Relaxed structures from a DFT study of the etch step (*O)2SiF2 + HF(g) + iPrOH(g) → (*O)SiF3 + *OH + CH3(CH(CH3)(OH))(g) (HF breaking the Si-O back bond, with iPrOH as the proton's relay; once the site has reacted with 1 HF) on amorphous SiO2 with 4.1 OH per nm²

They can include metastable forms, forms that only their symmetry keeps from distorting, and reference structures, such as a clean host or a free molecule. Many lattices were held, and may come from another functional. Learned potentials proposed many of the starting structures, and made any amorphous part.

A slab (3 C, 3 F, 21 H, 60 O and 29 Si atoms), relaxed in r2SCAN+rVV10 with the first 34 atoms held:
116
Lattice="12.0481 0 0 -0.1842 12.0409 0 0 0 25" pbc="T T F"
H 6.495 8.504 6
H 1.397 2.37 6.221
H 5.891 4.253 6.189
H 11.44 11.547 6.235
O 0.269 11.591 6.618
O 0.771 2.226 6.933
O 8.161 3.645 7.092
H 10.633 4.226 7.212
Si 6.606 3.958 7.436
Si 6.571 8.685 7.449
Si 0.771 0.764 7.654
O 7.192 10.182 7.744
H 2.94 4.14 7.884
Si 9.444 3.98 8.027
O 5.941 2.668 8.148
O 7.549 7.546 8.092
O 5.076 8.57 8.086
O 2.237 0.405 8.21
O 6.488 5.182 8.481
O 9.145 0.083 8.704
O 11.695 0.874 8.784
O 9.067 5.368 8.81
O 3.884 10.753 8.875
O 9.703 2.679 8.951
Si 7.654 6.183 8.968
Si 7.948 10.878 9.001
Si 3.326 0.06 9.347
Si 10.2 1.178 9.301
Si 4.285 9.267 9.312
O 8.806 9.659 9.647
O 2.968 8.441 9.835
O 6.863 11.426 10.101
O 5.329 9.28 10.562
O 2.308 11.819 10.685
Si 2.942 4.268 9.349
O 2.963 5.866 9.486
Si 5.344 2.522 9.649
O 4.482 1.151 9.66
O 4.313 3.708 10.001
O 1.715 3.568 10.184
O 7.343 6.47 10.522
Si 2.861 7.019 10.585
O 6.571 2.675 10.694
O 10.255 1.023 10.905
Si 9.279 9.527 11.194
O 1.445 6.789 11.336
O 10.833 9.883 11.378
O 4.166 7.027 11.563
Si 1.28 3.237 11.724
Si 7.157 11.547 11.708
O 11.723 3.033 11.795
O 8.999 8.052 11.759
O 9.055 3.134 11.898
Si 7.684 7.125 11.949
Si 4.984 8.401 11.912
Si 10.372 2.174 12.047
Si 7.523 2.567 12.003
O 8.401 10.578 12.063
Si 2.061 0.261 12.159
O 7.732 0.98 12.184
O 2.047 1.891 12.252
O 0.372 11.765 12.328
O 6.431 8.011 12.497
O 1.67 4.523 12.662
Si 11.649 10.392 12.675
O 5.978 11.142 12.748
Si 1.198 6.083 12.779
O 4.007 9.234 12.887
O 7.997 6.027 13.072
O 0.604 9.199 13.084
O 6.808 3.249 13.287
O 11.718 6.17 13.32
O 2.812 11.601 13.286
O 10.403 1.465 13.497
O 2.046 7.034 13.809
H 7.404 3.762 13.87
O 10.64 10.827 13.875
Si 3.438 10.271 13.992
H 3.807 4.057 14.199
Si 1.296 8.4 14.328
Si 6.14 11.039 14.377
Si 10.716 0.267 14.548
H 8.06 9.896 14.478
H 5.562 2.989 14.723
Si 8.247 6.266 14.672
Si 11.223 6.601 14.837
O 9.676 7.048 14.792
O 7.155 9.835 14.812
H 2.875 1.845 14.902
O 2.371 9.455 14.917
O 4.667 10.724 14.941
O 6.879 0.383 15.005
H 1.738 3.172 15.242
O 0.072 0.519 15.307
C 3.795 3.772 15.258
O 8.341 4.766 15.278
O 0.112 7.866 15.302
H 6.996 8.047 15.259
O 7.077 7.088 15.396
C 2.711 2.741 15.504
O 9.472 0.165 15.576
O 5.087 3.16 15.555
H 0.294 1.382 15.664
O 11.437 5.357 15.852
H 4.401 5.748 15.904
H 10.639 4.848 16.042
H 2.651 5.447 15.961
Si 8.047 0.695 16.071
H 7.773 4.578 16.07
C 3.635 5.001 16.125
F 8.11 2.249 16.269
H 5.936 3.856 16.516
H 2.7 2.456 16.56
F 6.564 4.342 17.113
H 3.711 4.729 17.182
F 7.717 0.036 17.454

A slab (3 C, 3 F, 21 H, 60 O and 29 Si atoms), relaxed in r2SCAN+rVV10 with the first 34 atoms held:
116
Lattice="12.0481 0 0 -0.1842 12.0409 0 0 0 25" pbc="T T F"
H 6.495 8.504 6
H 1.397 2.37 6.221
H 5.891 4.253 6.189
H 11.44 11.547 6.235
O 0.269 11.591 6.618
O 0.771 2.226 6.933
O 8.161 3.645 7.092
H 10.633 4.226 7.212
Si 6.606 3.958 7.436
Si 6.571 8.685 7.449
Si 0.771 0.764 7.654
O 7.192 10.182 7.744
H 2.94 4.14 7.884
Si 9.444 3.98 8.027
O 5.941 2.668 8.148
O 7.549 7.546 8.092
O 5.076 8.57 8.086
O 2.237 0.405 8.21
O 6.488 5.182 8.481
O 9.145 0.083 8.704
O 11.695 0.874 8.784
O 9.067 5.368 8.81
O 3.884 10.753 8.875
O 9.703 2.679 8.951
Si 7.654 6.183 8.968
Si 7.948 10.878 9.001
Si 3.326 0.06 9.347
Si 10.2 1.178 9.301
Si 4.285 9.267 9.312
O 8.806 9.659 9.647
O 2.968 8.441 9.835
O 6.863 11.426 10.101
O 5.329 9.28 10.562
O 2.308 11.819 10.685
Si 2.939 4.267 9.349
O 2.958 5.865 9.489
Si 5.342 2.523 9.649
O 4.481 1.151 9.66
O 4.31 3.708 9.999
O 1.712 3.566 10.182
O 7.342 6.47 10.522
Si 2.86 7.02 10.586
O 6.566 2.679 10.697
O 10.253 1.023 10.905
Si 9.279 9.528 11.194
O 1.444 6.793 11.34
O 10.833 9.88 11.382
O 4.164 7.028 11.565
Si 1.276 3.237 11.724
Si 7.157 11.548 11.708
O 11.719 3.036 11.796
O 8.996 8.054 11.761
O 9.05 3.134 11.898
Si 7.684 7.123 11.949
Si 4.984 8.402 11.913
Si 10.368 2.175 12.046
Si 7.517 2.569 12.006
O 8.403 10.58 12.063
Si 2.061 0.261 12.159
O 7.728 0.982 12.182
O 2.042 1.891 12.253
O 0.372 11.764 12.325
O 6.43 8.007 12.499
O 1.668 4.524 12.658
Si 11.653 10.39 12.676
O 5.982 11.136 12.749
Si 1.198 6.083 12.781
O 4.009 9.236 12.887
O 8.002 6.024 13.069
O 0.611 9.199 13.082
O 6.804 3.251 13.291
O 11.718 6.172 13.322
O 2.811 11.603 13.288
O 10.398 1.465 13.495
O 2.045 7.028 13.816
H 7.408 3.748 13.881
O 10.65 10.828 13.881
Si 3.44 10.274 13.993
H 3.843 4.409 14.346
Si 1.3 8.4 14.328
Si 6.144 11.033 14.377
Si 10.725 0.272 14.547
H 8.049 9.869 14.454
Si 8.255 6.254 14.669
H 2.803 2.193 14.847
H 5.512 3.127 14.759
Si 11.225 6.606 14.839
O 9.677 7.047 14.794
O 7.152 9.822 14.813
O 2.376 9.454 14.918
O 4.668 10.729 14.942
O 6.894 0.373 15.003
O 0.087 0.54 15.291
H 1.735 3.527 15.349
O 8.362 4.749 15.263
O 0.112 7.874 15.301
H 6.99 8.02 15.273
C 3.823 4.029 15.375
O 7.077 7.061 15.4
C 2.692 3.031 15.54
O 9.49 0.17 15.585
H 0.308 1.415 15.621
O 5.087 3.337 15.608
O 11.45 5.367 15.859
H 10.66 4.84 16.034
Si 8.057 0.683 16.075
H 7.829 4.566 16.08
H 2.768 5.688 16.229
H 4.531 5.905 16.187
F 8.108 2.235 16.289
C 3.728 5.183 16.349
H 2.69 2.641 16.563
H 5.995 3.944 16.573
F 6.661 4.367 17.174
F 7.72 0.007 17.448
H 3.794 4.816 17.378

A slab (3 F, 13 H, 59 O and 29 Si atoms), relaxed in r2SCAN+rVV10 with the first 34 atoms held:
104
Lattice="12.0481 0 0 -0.1842 12.0409 0 0 0 25" pbc="T T F"
H 6.495 8.504 6
H 1.397 2.37 6.221
H 5.891 4.253 6.189
H 11.44 11.547 6.235
O 0.269 11.591 6.618
O 0.771 2.226 6.933
O 8.161 3.645 7.092
H 10.633 4.226 7.212
Si 6.606 3.958 7.436
Si 6.571 8.685 7.449
Si 0.771 0.764 7.654
O 7.192 10.182 7.744
H 2.94 4.14 7.884
Si 9.444 3.98 8.027
O 5.941 2.668 8.148
O 7.549 7.546 8.092
O 5.076 8.57 8.086
O 2.237 0.405 8.21
O 6.488 5.182 8.481
O 9.145 0.083 8.704
O 11.695 0.874 8.784
O 9.067 5.368 8.81
O 3.884 10.753 8.875
O 9.703 2.679 8.951
Si 7.654 6.183 8.968
Si 7.948 10.878 9.001
Si 3.326 0.06 9.347
Si 10.2 1.178 9.301
Si 4.285 9.267 9.312
O 8.806 9.659 9.647
O 2.968 8.441 9.835
O 6.863 11.426 10.101
O 5.329 9.28 10.562
O 2.308 11.819 10.685
Si 2.95 4.263 9.348
O 2.959 5.863 9.48
Si 5.35 2.518 9.649
O 4.479 1.151 9.661
O 4.323 3.709 10
O 1.724 3.563 10.183
O 7.357 6.474 10.529
Si 2.868 7.014 10.579
O 6.596 2.653 10.667
O 10.255 1.028 10.904
Si 9.281 9.542 11.194
O 1.457 6.786 11.346
O 10.836 9.9 11.37
O 4.181 7.015 11.547
Si 1.288 3.23 11.723
Si 7.156 11.547 11.713
O 11.726 3.046 11.784
O 9.012 8.066 11.762
O 9.05 3.133 11.908
Si 4.989 8.392 11.904
Si 10.376 2.185 12.038
Si 7.513 2.568 12.003
Si 7.698 7.142 11.953
O 8.411 10.597 12.053
Si 2.065 0.263 12.157
O 7.719 0.979 12.208
O 2.043 1.886 12.253
O 0.379 11.764 12.341
O 6.435 8.018 12.504
O 1.693 4.509 12.663
Si 11.655 10.389 12.668
Si 1.218 6.061 12.778
O 5.974 11.132 12.758
O 3.981 9.205 12.866
O 0.606 9.179 13.05
O 8.032 6.066 13.094
O 6.743 3.244 13.242
O 11.74 6.122 13.342
O 2.811 11.587 13.28
O 10.429 1.467 13.482
O 2.042 7.016 13.827
H 7.245 3.793 13.873
O 10.678 10.811 13.898
Si 3.417 10.243 13.966
Si 1.281 8.39 14.305
F 4.308 2.161 14.393
Si 6.069 11.172 14.394
Si 10.665 0.264 14.529
Si 8.238 6.272 14.696
O 6.429 0.67 14.942
Si 11.301 6.524 14.88
O 9.735 6.837 14.945
O 2.34 9.454 14.906
O 4.633 10.671 14.933
O 7.237 10.231 14.986
O 8.042 4.75 15.249
H 8.073 10.704 15.186
O 0.094 7.882 15.288
H 7.22 8.208 15.282
O 9.319 0.078 15.444
O 11.966 0.704 15.393
O 7.17 7.246 15.401
H 8.729 0.835 15.527
Si 5.343 1.723 15.48
O 11.586 5.317 15.919
H 0.423 4.959 16.006
H 0.225 0.118 16.089
F 6.088 2.974 16.075
H 7.596 4.61 16.088
F 4.519 1.118 16.673
